Relaxed surfaces of AuTa3 (P4/nmm)

Miller indices refer to the conventional cell with roughly a = 3.3 Å, c = 12.7 Å. A slab's termination, or an adsorbate's site, needn't be the most stable one. Unless it was free, the lattice is the bulk crystal's, which may come from another functional.

A (001) slab with CH3 added as an adsorbate (Au8CH3Ta24), relaxed in r2SCAN with the first 16 atoms held:
36
Lattice="6.687 0 0 0 6.687 0 0 0 26.0072" pbc="T T F"
Au 2.508 2.508 6.196
Au 5.851 2.508 6.196
Au 2.508 5.851 6.196
Au 5.851 5.851 6.196
Ta 0.836 0.836 7.765
Ta 4.179 0.836 7.765
Ta 0.836 4.179 7.765
Ta 4.179 4.179 7.765
Ta 2.508 2.508 9.301
Ta 5.851 2.508 9.301
Ta 2.508 5.851 9.301
Ta 5.851 5.851 9.301
Ta 0.836 0.836 10.9
Ta 4.179 0.836 10.9
Ta 0.836 4.179 10.9
Ta 4.179 4.179 10.9
Ta 2.51 2.505 12.614
Ta 5.848 2.506 12.615
Ta 2.509 5.854 12.614
Ta 5.849 5.853 12.615
Ta 0.838 0.837 14.21
Ta 4.179 0.836 14.22
Ta 0.837 4.179 14.23
Ta 4.177 4.179 14.21
Ta 5.857 2.519 15.749
Ta 2.497 5.845 15.749
Ta 5.864 5.839 15.748
Ta 2.504 2.511 15.75
Au 0.831 0.833 17.317
Au 4.186 0.829 17.289
Au 4.184 4.186 17.317
Au 0.849 4.168 17.39
C 0.94 4.091 19.5
H 1.691 3.361 19.799
H 6.646 3.8 19.871
H 1.207 5.081 19.864

A (001) slab with CH3 added as an adsorbate (Au8CH3Ta24), relaxed in r2SCAN with the first 16 atoms held:
36
Lattice="6.687 0 0 0 6.687 0 0 0 26.0072" pbc="T T F"
Au 2.508 2.508 6.196
Au 5.851 2.508 6.196
Au 2.508 5.851 6.196
Au 5.851 5.851 6.196
Ta 0.836 0.836 7.765
Ta 4.179 0.836 7.765
Ta 0.836 4.179 7.765
Ta 4.179 4.179 7.765
Ta 2.508 2.508 9.301
Ta 5.851 2.508 9.301
Ta 2.508 5.851 9.301
Ta 5.851 5.851 9.301
Ta 0.836 0.836 10.9
Ta 4.179 0.836 10.9
Ta 0.836 4.179 10.9
Ta 4.179 4.179 10.9
Ta 2.52 2.508 12.616
Ta 5.836 2.508 12.616
Ta 2.524 5.851 12.619
Ta 5.832 5.851 12.62
Ta 0.835 0.808 14.186
Ta 4.175 0.841 14.245
Ta 0.835 4.207 14.186
Ta 4.175 4.174 14.245
Ta 2.364 2.508 15.725
Ta 5.979 2.508 15.717
Ta 2.528 5.851 15.79
Ta 5.82 5.851 15.79
Au 4.169 1.025 17.302
Au 4.169 3.991 17.302
Au 0.828 0.751 17.367
Au 0.828 4.265 17.367
C 4.114 2.508 19.16
H 3.094 2.508 19.529
H 4.667 1.646 19.557
H 4.667 3.369 19.557
